Relaxed point defects in AgCdAlS3 (Cm)

Each is one defect in a periodic cell, named by the atoms that it adds and removes. Nearby atoms may have rearranged, and its site needn't be the most stable one. Unless it was free, the lattice is the bulk crystal's, which may come from another functional.

One S vacancy (Ag8Al8Cd8S23, charge +2), relaxed in r2SCAN+rVV10:
47
Lattice="-2.5259 -7.7215 5.2541 -2.5259 7.7215 5.2541 -10.7369 0 -5.1113" pbc="T T T"
S -11.354 1.9 -3.652
S -11.356 -1.901 -3.649
Cd -8.052 -0.001 -3.502
S -8.033 -1.953 -1.992
S -8.033 1.949 -1.988
Al -10.271 -1.952 -1.724
Al -10.272 1.949 -1.725
Al -3.298 -0.003 -1.262
S -10.793 -3.89 -0.577
S -10.777 -0.002 -0.567
S -10.793 3.887 -0.578
Ag -13.205 -3.897 0.123
Ag -13.19 -0.002 0.066
Ag -13.203 3.898 0.125
Ag -6.663 -2.089 0.159
Ag -6.658 2.089 0.164
S -13.866 -1.932 1.534
S -7.224 -0.001 1.47
S -13.865 1.929 1.533
S -7.317 -4.061 1.603
S -7.315 4.062 1.604
Cd -9.69 0 1.741
Cd -9.81 -3.88 1.775
Cd -9.808 3.877 1.773
Cd -3.074 -1.965 1.859
Cd -3.072 1.966 1.857
S -10.565 -1.904 3.132
S -3.929 0 3.139
S -10.565 1.903 3.133
S -3.908 -3.924 3.158
S -3.906 3.922 3.161
Al -6.105 -3.896 3.436
Al -12.777 -1.967 3.434
Al -6.143 -0.001 3.378
Al -12.777 1.965 3.434
Al -6.103 3.894 3.437
S -6.63 -1.943 4.588
S -13.314 -0.001 4.563
S -6.632 1.942 4.588
S -6.703 -5.802 4.704
S -6.703 5.799 4.706
Ag -9.007 -2.412 4.951
Ag -9.006 2.414 4.951
Cd -5.57 -2 6.922
Cd -5.569 1.998 6.921
S -6.444 -0.001 8.248
Ag -5.042 -0.003 10.401

One S vacancy (Ag8Al8Cd8S23, charge -2), relaxed in r2SCAN+rVV10:
47
Lattice="-2.5259 -7.7215 5.2541 -2.5259 7.7215 5.2541 -10.7369 0 -5.1113" pbc="T T T"
Ag -10.69 0.001 -4.945
S -11.411 -1.971 -3.586
S -11.41 1.972 -3.583
S -8.052 -1.825 -2.117
S -8.06 1.835 -2.101
Al -10.23 -1.939 -1.719
Al -10.238 1.947 -1.71
S -10.726 -3.902 -0.554
S -10.736 3.911 -0.553
S -10.77 -0.001 -0.506
Ag -6.57 -1.995 -0.052
Ag -6.56 1.994 -0.051
Ag -13.246 -0.005 0.115
S -7.242 -3.964 1.454
S -13.859 -2.032 1.5
S -7.226 0 1.454
S -13.849 2.027 1.502
S -7.255 3.964 1.456
Cd -3.177 -1.92 1.643
Cd -3.177 1.922 1.63
Cd -9.746 -3.886 1.878
Cd -9.708 0.002 1.876
Cd -9.757 3.875 1.881
S -3.935 -3.885 3.042
S -3.945 3.878 3.039
S -3.947 0.005 3.099
S -10.498 -1.931 3.299
S -10.494 1.927 3.311
Al -6.157 -3.87 3.393
Al -12.743 -1.906 3.417
Al -6.177 -0.002 3.398
Al -12.738 1.91 3.423
Al -6.167 3.866 3.394
S -6.621 -5.854 4.498
S -13.467 0.004 4.471
S -6.621 5.845 4.507
S -6.761 -1.939 4.553
S -6.765 1.931 4.559
Ag -2.45 -3.977 5.094
Ag -2.461 3.972 5.09
Ag -9.596 1.308 6.247
Ag -9.584 -1.312 6.258
Cd -11.982 0.017 6.741
Cd -5.633 -1.889 6.876
Cd -5.621 1.882 6.879
Al -8.455 -0.019 8.221
S -6.196 -0.004 8.453

One S vacancy (Ag8Al8Cd8S23, charge +1, atomic moments summing to 0.5 μB), relaxed in r2SCAN+rVV10:
47
Lattice="-2.5259 -7.7215 5.2541 -2.5259 7.7215 5.2541 -10.7369 0 -5.1113" pbc="T T T"
S -11.318 -1.934 -3.637
S -11.32 1.923 -3.641
Cd -8.139 0.001 -3.518
S -8.033 -1.928 -1.979
S -8.036 1.93 -1.978
Al -10.265 -1.961 -1.708
Al -10.268 1.958 -1.71
Al -3.045 0.001 -0.766
S -10.791 -3.899 -0.561
S -10.783 -0.001 -0.557
S -10.793 3.896 -0.564
Ag -6.595 -2.076 0.144
Ag -13.187 -0.005 0.142
Ag -6.598 2.082 0.145
S -13.882 -1.972 1.536
S -7.195 0.001 1.477
S -13.881 1.963 1.536
S -7.332 -4.007 1.579
S -7.333 4.012 1.581
Cd -3.09 -1.862 1.738
Cd -9.658 0.003 1.739
Cd -3.092 1.862 1.737
Cd -9.811 -3.895 1.798
Cd -9.813 3.897 1.795
S -3.908 -3.839 3.088
S -10.572 -1.897 3.125
S -10.571 1.901 3.128
S -3.909 3.838 3.088
S -3.926 0 3.218
Al -6.108 -3.863 3.418
Al -12.784 -1.968 3.427
Al -6.136 -0.001 3.406
Al -12.784 1.966 3.428
Al -6.108 3.862 3.419
S -13.329 -0.002 4.548
S -6.727 -5.712 4.626
S -6.641 -1.931 4.597
S -6.641 1.929 4.596
S -6.723 5.711 4.628
Ag -9.003 -2.477 4.931
Ag -9 2.474 4.936
Ag -2.503 -3.908 5.166
Ag -2.504 3.898 5.165
Cd -5.603 -1.985 6.954
Cd -5.601 1.986 6.952
S -6.485 0.001 8.22
Ag -5.096 -0.007 10.388

One S vacancy (Ag8Al8Cd8S23, charge -1, atomic moments summing to 0.5 μB), relaxed in r2SCAN+rVV10:
47
Lattice="-2.5259 -7.7215 5.2541 -2.5259 7.7215 5.2541 -10.7369 0 -5.1113" pbc="T T T"
Ag -10.727 -0.004 -5.098
S -11.387 -1.955 -3.641
S -11.387 1.953 -3.645
S -8.018 -1.859 -2.145
S -8.024 1.863 -2.137
Al -10.22 -1.923 -1.764
Al -10.225 1.926 -1.764
S -10.717 -3.859 -0.554
S -10.723 3.862 -0.554
S -10.742 0 -0.529
Ag -13.187 -3.911 0.001
Ag -6.587 -1.98 -0.037
Ag -6.582 1.973 -0.035
Ag -13.22 -0.002 0.099
S -7.24 -3.968 1.445
S -7.244 3.965 1.443
S -7.242 -0.002 1.466
S -13.844 -1.988 1.557
Cd -3.151 -1.905 1.639
Cd -3.15 1.902 1.637
S -13.838 1.987 1.557
Cd -9.736 -3.818 1.876
Cd -9.723 0.001 1.88
Cd -9.739 3.813 1.874
S -3.94 3.855 3.046
S -3.937 -3.858 3.05
S -3.947 -0.001 3.107
Al -6.162 -3.857 3.39
S -10.48 -1.914 3.364
Al -6.179 -0.001 3.408
S -10.477 1.913 3.37
Al -6.166 3.853 3.389
Al -12.729 -1.919 3.471
Al -12.727 1.919 3.474
S -6.652 -5.854 4.491
S -6.652 5.846 4.495
S -6.78 -1.938 4.569
S -13.382 0 4.593
S -6.78 1.935 4.57
Ag -2.459 3.914 5.11
Ag -9.578 -1.32 6.17
Ag -9.591 1.317 6.16
Cd -5.616 -1.923 6.882
Cd -11.988 0.008 6.864
Cd -5.611 1.922 6.883
Al -8.613 -0.006 8.291
S -6.345 0 8.346

One Ag vacancy (Ag7Al8Cd8S24, charge -1), relaxed in r2SCAN+rVV10:
47
Lattice="-2.5259 -7.7215 5.2541 -2.5259 7.7215 5.2541 -10.7369 0 -5.1113" pbc="T T T"
S -11.3 -1.737 -3.726
S -11.301 1.739 -3.726
S -8.047 -1.923 -2.05
S -8.048 1.926 -2.05
Al -10.286 -1.923 -1.803
Al -10.288 1.926 -1.802
S -10.788 -3.865 -0.588
S -10.792 3.868 -0.588
S -10.774 0 -0.541
Ag -6.574 -1.936 0.014
Ag -6.574 1.93 0.015
Ag -13.244 -3.981 0.147
Ag -13.233 0 0.092
Ag -13.253 3.983 0.143
S -7.271 -3.861 1.532
S -7.262 -0.003 1.533
S -7.273 3.855 1.532
S -13.897 -1.963 1.571
S -13.896 1.964 1.57
Cd -2.998 -1.933 1.726
Cd -3.001 1.922 1.723
Cd -9.763 -3.876 1.785
Cd -9.743 0.002 1.812
Cd -9.765 3.879 1.783
S -3.921 -3.841 3.114
S -3.932 -0.005 3.102
S -3.923 3.832 3.112
S -10.578 -1.938 3.192
S -10.576 1.942 3.195
Al -6.138 -3.859 3.426
Al -6.139 -0.004 3.43
Al -6.14 3.852 3.427
Al -12.81 -1.884 3.493
Al -12.809 1.887 3.492
S -6.657 -5.79 4.622
S -6.657 -1.93 4.647
S -6.655 1.922 4.646
S -6.655 5.782 4.625
S -13.439 0.002 4.662
Ag -9.117 -1.916 5.281
Ag -9.113 1.909 5.284
S -9.848 -0.004 6.799
Cd -12.368 0.002 6.98
Cd -5.636 -1.878 7.058
Cd -5.634 1.869 7.059
S -6.425 -0.005 8.512
Al -8.642 -0.005 8.655

One Cd vacancy (Ag8Al8Cd7S24, charge -2), relaxed in r2SCAN+rVV10:
47
Lattice="-2.5259 -7.7215 5.2541 -2.5259 7.7215 5.2541 -10.7369 0 -5.1113" pbc="T T T"
S -11.378 -1.904 -3.623
S -11.379 1.915 -3.623
S -8.04 -1.683 -2.184
S -8.043 1.691 -2.188
Al -10.171 -1.928 -1.748
Al -10.173 1.934 -1.748
S -10.738 -3.879 -0.57
S -10.737 3.886 -0.57
S -10.799 0.003 -0.536
Ag -6.688 -1.927 -0.112
Ag -6.692 1.932 -0.116
Ag -13.177 -3.915 0.093
Ag -13.236 0.004 0.12
Ag -13.177 3.925 0.094
S -7.268 -3.83 1.504
S -7.249 0.003 1.519
S -7.269 3.835 1.503
S -13.89 -1.963 1.595
S -13.888 1.971 1.595
Cd -3.11 -1.932 1.713
Cd -3.111 1.939 1.713
Cd -9.735 0.005 1.817
Cd -9.76 -4.053 1.861
Cd -9.76 4.061 1.862
S -3.945 -3.856 3.128
S -10.537 -1.983 3.147
S -3.947 0.003 3.123
S -3.945 3.863 3.128
S -10.535 1.99 3.15
Al -6.176 -3.862 3.407
Al -6.169 0.003 3.424
Al -6.176 3.868 3.406
Al -12.758 -1.857 3.514
Al -12.757 1.864 3.515
S -6.684 -5.784 4.615
S -6.696 -1.927 4.632
S -6.694 1.934 4.633
S -6.682 5.79 4.615
S -13.169 0.004 4.754
Ag -9.186 -1.79 5.343
Ag -9.18 1.794 5.347
Ag -15.58 0.007 5.385
S -10.017 0.002 6.86
Cd -5.631 -1.904 7
Cd -5.629 1.911 7.001
S -6.456 0.004 8.436
Al -8.719 0.004 8.576

One Cd vacancy (Ag8Al8Cd7S24, charge -1, atomic moments summing to 0.7 μB), relaxed in r2SCAN+rVV10:
47
Lattice="-2.5259 -7.7215 5.2541 -2.5259 7.7215 5.2541 -10.7369 0 -5.1113" pbc="T T T"
S -11.363 -1.902 -3.639
S -11.364 1.903 -3.642
S -8.017 -1.677 -2.172
S -8.022 1.699 -2.175
Al -10.167 -1.91 -1.757
Al -10.172 1.93 -1.758
S -10.728 -3.862 -0.581
S -10.728 3.883 -0.579
S -10.793 0.01 -0.544
Ag -6.749 -1.954 -0.058
Ag -6.762 1.948 -0.058
Ag -13.168 -3.925 0.093
Ag -13.235 0.004 0.126
Ag -13.171 3.925 0.09
S -7.265 -3.893 1.492
S -7.241 0.001 1.511
S -7.262 3.896 1.487
S -13.876 -1.968 1.583
S -13.877 1.977 1.583
Cd -3.095 -1.934 1.717
Cd -3.096 1.932 1.712
Cd -9.785 -4.036 1.84
Cd -9.743 0.009 1.799
Cd -9.785 4.057 1.842
S -3.937 -3.861 3.125
S -3.934 0.001 3.125
S -3.937 3.862 3.122
S -10.523 -1.974 3.154
S -10.521 1.992 3.154
Al -6.159 -3.875 3.416
Al -6.149 0.002 3.426
Al -6.158 3.878 3.415
Al -12.759 -1.855 3.509
Al -12.756 1.876 3.508
S -6.71 -5.788 4.618
S -6.714 -1.932 4.617
S -6.715 1.936 4.616
S -6.705 5.789 4.619
S -13.156 0.011 4.742
Ag -9.219 -1.757 5.371
Ag -15.574 -0.004 5.375
Ag -9.217 1.756 5.377
S -10.043 -0.004 6.887
Cd -5.614 -1.912 6.991
Cd -5.616 1.914 6.991
S -6.456 0.002 8.417
Al -8.703 0.001 8.621

One Al vacancy (Ag8Al7Cd8S24, charge -3), relaxed in r2SCAN+rVV10:
47
Lattice="-2.5259 -7.7215 5.2541 -2.5259 7.7215 5.2541 -10.7369 0 -5.1113" pbc="T T T"
S -11.389 -1.877 -3.633
S -11.39 1.869 -3.632
S -8.066 -1.871 -2.069
S -8.065 1.868 -2.069
Al -10.267 -1.922 -1.759
Al -10.266 1.917 -1.759
S -10.759 -3.879 -0.555
S -10.756 3.873 -0.554
S -10.796 -0.003 -0.513
Ag -6.52 -1.978 -0.018
Ag -6.521 1.981 -0.016
Ag -13.232 -3.946 0.096
Ag -13.228 3.938 0.096
S -7.242 -3.847 1.528
S -7.233 0.001 1.493
S -7.241 3.852 1.528
S -13.919 -1.974 1.579
Cd -3.187 -1.989 1.599
S -13.918 1.967 1.579
Cd -3.187 1.988 1.599
Cd -9.685 -3.931 1.84
Cd -9.681 -0.001 1.84
Cd -9.684 3.926 1.844
S -3.93 -3.839 3.135
S -3.915 -0.001 3.053
S -3.928 3.838 3.135
S -10.569 -1.959 3.167
S -10.567 1.955 3.171
Al -6.13 0 3.417
Al -6.169 -3.855 3.49
Al -12.789 -1.92 3.462
Al -12.788 1.914 3.462
Al -6.167 3.856 3.489
S -6.676 -5.689 4.597
S -6.672 -1.882 4.622
S -6.667 1.882 4.623
S -6.675 5.689 4.597
S -13.308 -0.003 4.675
Ag -2.563 -0.003 5.189
Ag -9.173 -1.741 5.324
Ag -9.158 1.756 5.33
Cd -12.035 -0.001 6.998
S -9.657 0.005 6.967
Cd -5.704 -1.812 7.077
Cd -5.702 1.809 7.082
S -6.653 -0.002 8.383
Ag -5.096 -0.004 10.272

One Al vacancy (Ag8Al7Cd8S24, charge -2, atomic moments summing to 0.7 μB), relaxed in r2SCAN+rVV10:
47
Lattice="-2.5259 -7.7215 5.2541 -2.5259 7.7215 5.2541 -10.7369 0 -5.1113" pbc="T T T"
S -11.376 -1.876 -3.658
S -11.38 1.869 -3.656
S -8.05 -1.885 -2.051
S -8.05 1.906 -2.046
Al -10.266 -1.917 -1.778
Al -10.268 1.923 -1.777
S -10.753 -3.87 -0.566
S -10.754 3.874 -0.564
S -10.799 0.002 -0.541
Ag -6.542 -2.017 0.043
Ag -13.228 -3.938 0.083
Ag -6.541 2.03 0.053
Ag -13.229 3.927 0.081
S -7.241 -3.964 1.505
S -7.237 0.006 1.473
S -7.244 3.971 1.516
S -13.9 -1.973 1.574
Cd -3.166 -1.977 1.605
S -13.897 1.966 1.576
Cd -3.172 1.967 1.593
Cd -9.708 -3.903 1.819
Cd -9.697 0.008 1.794
Cd -9.716 3.918 1.824
S -3.927 -3.846 3.121
S -3.915 -0.001 3.058
S -3.93 3.833 3.117
S -10.543 -1.935 3.183
S -10.537 1.948 3.19
Al -6.126 0.001 3.398
Al -6.152 -3.888 3.487
Al -12.779 -1.918 3.462
Al -12.774 1.921 3.463
Al -6.153 3.881 3.502
S -6.707 -5.703 4.598
S -6.682 -1.894 4.592
S -6.696 1.886 4.598
S -6.7 5.693 4.616
S -13.282 0.002 4.686
Ag -2.559 -0.004 5.185
Ag -9.166 -1.711 5.369
Ag -9.192 1.67 5.397
Cd -12.131 0.016 7.045
S -9.694 -0.037 7.045
Cd -5.678 -1.823 7.064
Cd -5.674 1.814 7.065
S -6.633 -0.003 8.355
Ag -5.079 0 10.26

One interstitial S atom (Ag8Al8Cd8S25, charge -2), loosely relaxed in r2SCAN+rVV10:
49
Lattice="-2.5259 -7.7215 5.2541 -2.5259 7.7215 5.2541 -10.7369 0 -5.1113" pbc="T T T"
S -11.383 -1.931 -3.516
Cd -7.142 -0.165 -3.242
S -8.035 1.844 -2.159
Al -10.288 1.679 -2.03
Al -10.169 -1.933 -1.635
S -7.975 -1.946 -1.379
S -10.801 3.478 -0.975
S -10.889 -3.832 -0.589
S -10.884 -0.034 -0.587
Ag -13.053 4.23 -0.131
Ag -6.657 1.903 -0.044
Ag -6.258 -1.929 0.486
S -10.691 5.797 0.703
S -0.625 1.597 1.147
S -7.218 3.846 1.515
S -7.316 -3.932 1.605
S -7.319 0.069 1.605
Cd -9.841 -3.881 1.741
S -13.796 -1.933 1.65
Cd -9.842 0.015 1.747
Cd -2.997 1.893 1.763
Cd -3.086 -1.933 1.873
Cd -9.677 4.004 1.97
S -3.908 3.871 3.013
S -10.562 2.016 3.095
S -3.971 -3.896 3.178
S -10.59 -1.934 3.162
S -3.972 0.028 3.18
Al -12.816 2.178 3.222
Al -6.102 3.854 3.397
Al -6.184 -3.91 3.471
Al -6.186 0.043 3.471
Al -12.821 -1.926 3.734
S -13.343 0.381 4.272
S -6.691 -1.934 4.616
S -6.527 5.788 4.648
S -6.678 -5.848 4.666
S -6.686 1.981 4.665
Ag -15.593 -0.37 5.122
Ag -9.173 -1.93 5.228
Ag -9.193 1.949 5.214
Ag -2.583 -3.931 5.355
Ag -2.577 0.065 5.352
S -3.145 2.263 6.394
S -9.745 0.008 6.777
Cd -5.513 -1.936 6.899
Cd -5.519 1.967 7.009
S -6.43 -0.013 8.258
Al -8.621 -0.001 8.653

One interstitial S atom (Ag8Al8Cd8S25, charge -1, atomic moments summing to 0.7 μB), relaxed in r2SCAN+rVV10:
49
Lattice="-2.5259 -7.7215 5.2541 -2.5259 7.7215 5.2541 -10.7369 0 -5.1113" pbc="T T T"
S -11.337 1.648 -3.793
S -11.425 -2.031 -3.473
Cd -6.956 -0.13 -2.931
S -8.025 1.901 -2.041
Al -10.263 1.733 -1.868
S -7.994 -2.058 -1.57
Al -10.214 -1.945 -1.614
S -10.782 3.598 -0.799
S -10.821 -3.874 -0.524
S -10.858 -0.041 -0.526
Ag -6.595 2.01 0.067
Ag -12.928 7.378 0.196
Ag -6.365 -1.969 0.38
S -10.609 6.333 0.487
S -13.776 2.273 1.239
S -13.835 -2.133 1.523
S -7.312 -3.944 1.616
S -7.274 0.052 1.567
S -7.359 3.891 1.566
Cd -9.892 4.069 1.649
Cd -9.8 -3.849 1.833
Cd -3.155 -1.978 1.845
Cd -9.772 0.064 1.795
Cd -3.027 1.857 1.774
S -3.979 3.85 2.974
S -3.963 -3.981 3.109
S -10.526 2.066 3.115
S -10.592 -1.873 3.173
S -3.95 -0.018 3.189
Al -12.744 2.216 3.231
Al -6.174 3.83 3.416
Al -6.163 -3.938 3.48
Al -12.834 -1.875 3.546
Al -6.17 0.007 3.461
S -13.818 0.349 3.649
S -6.681 -1.958 4.619
S -6.665 -5.863 4.685
S -6.651 1.925 4.685
S -6.583 5.768 4.656
Ag -2.407 4.256 4.904
Ag -2.526 -4.081 5.183
Ag -9.139 1.97 5.221
Ag -9.147 -1.968 5.251
Ag -2.604 -0.016 5.376
S -9.667 0.009 6.796
Cd -5.552 -1.911 6.933
Cd -5.418 1.844 7.029
S -6.375 -0.049 8.431
Al -8.578 -0.025 8.694

One interstitial Ag atom (Ag9Al8Cd8S24, charge +1), relaxed in r2SCAN+rVV10:
49
Lattice="-2.5259 -7.7215 5.2541 -2.5259 7.7215 5.2541 -10.7369 0 -5.1113" pbc="T T T"
S -11.309 -1.925 -3.713
S -11.327 1.914 -3.716
S -8.034 -1.985 -2.097
S -8.018 1.928 -2.086
Al -10.25 -1.929 -1.794
Al -10.244 1.925 -1.808
S -10.764 3.881 -0.658
S -10.789 -3.863 -0.628
S -10.733 0.002 -0.597
Ag -6.447 -1.784 -0.168
Ag -13.162 0.049 0.026
Ag -6.525 1.926 -0.04
Ag -13.187 3.86 0.049
S -13.834 -1.897 1.504
S -7.215 0 1.455
S -13.885 1.941 1.53
S -7.211 3.813 1.495
S -7.335 -3.556 1.553
Cd -9.712 3.876 1.649
Cd -9.904 -3.828 1.747
Cd -9.682 0.014 1.748
Cd -3.056 1.934 1.668
Cd -9.877 7.685 1.745
Cd -3.012 -1.924 1.788
S -3.826 3.883 3.043
S -3.921 -3.869 3.082
S -3.893 0.031 3.08
S -10.553 1.948 3.109
S -10.553 -1.88 3.157
Al -6.109 -3.806 3.43
Al -12.772 -1.901 3.422
Al -6.104 0.015 3.353
Al -12.775 1.951 3.421
Al -6.022 3.853 3.36
S -6.628 -5.795 4.549
Ag -8.814 3.088 4.535
S -6.591 -1.883 4.612
S -13.294 0.022 4.62
S -6.59 1.954 4.571
S -6.534 5.724 4.666
Ag -9.003 -2.128 5.097
Ag -2.494 -3.871 5.171
Ag -15.729 -0.001 5.283
Ag -9.982 1.829 6.627
S -9.87 -0.462 6.862
Cd -5.545 -1.881 6.962
Cd -5.606 1.93 6.957
S -6.455 0.012 8.332
Al -8.649 -0.08 8.688

One interstitial Cd atom (Ag8Al8Cd9S24, charge +2), loosely relaxed in r2SCAN+rVV10:
49
Lattice="-2.5259 -7.7215 5.2541 -2.5259 7.7215 5.2541 -10.7369 0 -5.1113" pbc="T T T"
Ag -10.745 0.015 -5.085
S -11.407 -1.923 -3.618
S -11.422 1.941 -3.602
Cd -7.33 -0.02 -3.376
S -8.123 1.902 -1.96
S -8.091 -1.912 -1.923
Al -10.321 -1.919 -1.716
Al -10.352 1.943 -1.694
S -10.881 -3.849 -0.541
S -10.879 0.004 -0.531
S -10.846 3.865 -0.475
Ag -6.569 2.066 -0.034
Ag -6.652 -1.937 0.14
S -7.317 -4.078 1.612
S -7.301 0.208 1.608
S -13.947 1.924 1.647
S -7.357 3.802 1.63
S -13.907 -1.93 1.663
Cd -9.95 -4.01 1.769
Cd -3.127 -1.942 1.795
Cd -9.934 0.175 1.775
Cd -3.13 1.903 1.856
Cd -9.879 3.912 1.885
Ag -8.169 -1.926 2.54
S -3.968 -3.85 3.2
S -3.968 -0.034 3.205
S -3.998 3.837 3.203
S -10.65 -1.923 3.278
S -10.65 1.976 3.296
Al -6.149 -3.966 3.52
Al -6.148 0.084 3.525
Al -6.191 3.87 3.538
Al -6.186 7.686 3.53
Al -12.904 -1.924 3.608
Al -12.877 1.931 3.555
S -6.684 -5.841 4.738
S -6.687 1.954 4.746
S -6.751 5.78 4.71
S -6.687 -1.947 4.764
S -13.364 0.011 4.779
Ag -9.104 1.791 5.226
Ag -2.558 -3.869 5.279
Ag -2.556 0.007 5.28
Ag -2.552 3.856 5.28
Cd -9.237 -1.957 5.474
S -9.865 0.026 6.87
Cd -5.653 1.929 7.114
Cd -5.591 -1.943 7.205
S -6.515 -0.002 8.464

One interstitial Cd atom (Ag8Al8Cd9S24, charge +1, atomic moments summing to 0.6 μB), relaxed in r2SCAN+rVV10:
49
Lattice="-2.5259 -7.7215 5.2541 -2.5259 7.7215 5.2541 -10.7369 0 -5.1113" pbc="T T T"
S -11.394 -1.929 -3.607
S -11.432 1.977 -3.598
Cd -7.346 -0.02 -3.369
S -8.133 1.94 -2.007
S -8.083 -1.933 -1.928
Al -10.309 -1.93 -1.697
Al -3.697 -0.017 -1.723
Al -10.353 1.946 -1.695
S -10.847 -3.865 -0.532
S -10.848 0.003 -0.53
S -10.908 3.825 -0.448
Ag -6.602 2.108 -0.064
Ag -0.075 0.038 0.044
Ag -13.24 -3.82 0.206
Ag -6.663 -1.935 0.157
Ag -13.242 -0.04 0.205
S -7.201 -4.088 1.568
S -7.198 0.22 1.568
S -7.349 3.865 1.614
S -13.956 1.881 1.658
Cd -9.875 -3.894 1.808
Cd -3.119 -1.938 1.788
Cd -9.871 0.037 1.808
Cd -3.143 1.929 1.835
Cd -9.863 3.879 1.883
Ag -8.11 -1.933 2.618
S -3.897 -3.854 3.215
S -3.895 -0.019 3.214
S -4.022 3.829 3.228
S -10.842 -1.927 3.304
S -10.653 1.924 3.253
Al -6.086 -3.955 3.494
Al -6.085 0.083 3.494
Al -6.218 3.872 3.532
Al -13.046 -1.929 3.646
Al -12.874 1.913 3.561
S -6.689 -5.805 4.726
S -6.543 -1.934 4.734
S -6.683 1.936 4.724
S -6.753 5.788 4.715
S -13.438 0.037 4.808
Ag -9.116 1.744 5.195
Cd -9.237 -1.926 5.341
Ag -2.591 3.825 5.312
S -3.281 -1.931 6.797
S -9.885 -0.005 6.871
Cd -5.666 1.922 7.09
Cd -5.694 -1.94 7.207
S -6.553 0.019 8.472

One interstitial Al atom (Ag8Al9Cd8S24, charge +3), loosely relaxed in r2SCAN+rVV10:
49
Lattice="-2.5259 -7.7215 5.2541 -2.5259 7.7215 5.2541 -10.7369 0 -5.1113" pbc="T T T"
S -11.263 -1.935 -3.67
S -11.315 1.945 -3.722
S -8.052 2.032 -1.991
Al -10.282 1.932 -1.797
Al -10.239 -1.931 -1.73
S -10.874 3.871 -0.684
S -10.701 -3.85 -0.577
S -10.703 -0.012 -0.578
Ag -6.53 1.816 -0.053
Ag -13.141 -3.84 0.051
Ag -13.144 -0.027 0.05
Ag -6.67 -1.929 0.204
S -7.265 -3.956 1.536
S -13.884 -1.933 1.513
S -7.269 0.093 1.539
S -13.842 1.91 1.533
Cd -10.138 -7.462 1.644
Cd -10.138 3.604 1.642
S -7.466 3.928 1.703
Cd -9.737 -3.805 1.803
Cd -9.742 -0.048 1.802
Cd -3.013 1.942 1.762
Cd -2.91 -1.933 2.073
Al -8.094 5.789 2.783
S -3.918 -3.913 3.129
S -3.92 0.047 3.128
S -3.936 3.873 3.087
S -10.394 5.792 3.072
S -10.564 -1.928 3.237
S -10.578 1.834 3.265
Al -6.124 -3.84 3.426
Al -12.79 -1.931 3.406
Al -6.126 -0.026 3.428
Al -6.07 -7.585 3.506
Al -12.808 1.929 3.458
Al -6.078 3.715 3.503
S -6.679 -1.934 4.612
S -13.395 -0.011 4.572
S -6.692 5.788 4.616
S -6.65 -5.726 4.682
S -6.654 1.857 4.685
Ag -9.086 -1.923 5.243
Ag -9.063 2.016 5.215
Ag -2.546 3.839 5.176
Cd -5.596 -1.935 6.947
S -9.989 -0.069 6.961
Cd -5.538 1.914 7.017
S -6.455 -0.021 8.343
Ag -5.065 0.012 10.435

S in place of one Ag atom (Ag7Al8Cd8S25, charge +1), relaxed in r2SCAN+rVV10:
48
Lattice="-2.5259 -7.7215 5.2541 -2.5259 7.7215 5.2541 -10.7369 0 -5.1113" pbc="T T T"
S -10.724 -0.001 -4.216
S -11.503 -1.813 -3.507
S -11.506 1.81 -3.506
S -8.048 -1.923 -2.091
S -8.048 1.915 -2.093
Al -10.207 -1.933 -1.613
Al -10.208 1.925 -1.615
S -10.785 -3.906 -0.572
S -10.784 3.902 -0.576
S -10.783 -0.003 -0.479
Ag -6.575 -1.93 -0.023
Ag -6.578 1.92 -0.022
Ag -13.245 -4.035 0.127
Ag -13.241 4.039 0.125
Ag -13.254 0.001 0.21
S -7.199 -3.88 1.455
S -13.873 -2.061 1.518
S -7.21 -0.004 1.492
S -13.871 2.063 1.518
S -7.203 3.872 1.455
Cd -3.431 -1.922 1.653
Cd -3.435 1.922 1.652
Cd -9.657 -3.903 1.773
Cd -9.662 3.897 1.769
Cd -9.666 -0.001 1.873
S -3.887 -3.892 3.108
S -10.516 -1.988 3.139
S -10.518 1.984 3.139
S -3.892 3.887 3.108
S -3.908 0.001 3.169
Al -6.12 -3.858 3.37
Al -12.728 -1.926 3.411
Al -6.146 -0.003 3.418
Al -12.73 1.923 3.413
Al -6.124 3.855 3.37
S -6.673 -5.808 4.509
S -13.269 -0.003 4.524
S -6.671 5.806 4.508
S -6.647 -1.948 4.584
S -6.649 1.942 4.582
Ag -9.082 -1.881 5.228
Ag -9.083 1.87 5.226
S -9.871 -0.004 6.71
Cd -5.624 -1.88 6.948
Cd -12.367 -0.005 6.931
Cd -5.622 1.877 6.943
S -6.426 0.001 8.357
Al -8.634 0 8.527

S in place of one Cd atom (Ag8Al8Cd7S25, charge +1, atomic moments summing to 0.7 μB), relaxed in r2SCAN+rVV10:
48
Lattice="-2.5259 -7.7215 5.2541 -2.5259 7.7215 5.2541 -10.7369 0 -5.1113" pbc="T T T"
S -11.334 -1.865 -3.636
S -11.353 1.903 -3.636
S -8.118 0.071 -3.026
S -8.068 -1.688 -1.871
S -8.095 1.804 -1.85
Al -10.368 -1.882 -1.671
Al -10.396 1.948 -1.663
S -10.748 -3.891 -0.579
S -10.769 3.946 -0.56
S -10.867 0.028 -0.463
Ag -13.197 -3.982 0.032
Ag -6.452 -1.961 0.156
Ag -6.456 1.963 0.178
S -7.203 -4 1.44
S -13.872 -2.032 1.481
S -7.282 -0.003 1.514
S -13.87 2.05 1.48
S -7.237 3.975 1.468
Cd -3.072 -1.951 1.733
Cd -3.1 1.906 1.679
Cd -9.673 -3.993 1.75
Cd -9.716 4.054 1.786
Cd -9.756 0.04 1.883
S -3.901 -3.903 3.074
S -10.507 -2.048 3.116
S -3.926 -0.007 3.086
S -3.925 3.847 3.054
S -10.493 2.09 3.167
Al -6.109 -3.901 3.374
Al -12.751 -1.899 3.379
Al -6.135 -0.008 3.396
Al -12.742 1.932 3.375
Al -6.127 3.863 3.404
S -13.199 0.016 4.482
S -6.637 -5.829 4.555
S -6.654 -1.963 4.559
S -6.713 1.925 4.569
S -6.605 5.773 4.614
Ag -2.502 4.006 5.124
Ag -2.615 0.008 5.247
Ag -9.088 -1.776 5.255
Ag -15.572 0.017 5.326
Ag -9.133 1.604 5.378
Cd -5.601 -1.932 6.94
S -9.954 -0.146 6.855
Cd -5.6 1.891 6.921
S -6.39 -0.015 8.368
Al -8.618 -0.044 8.603
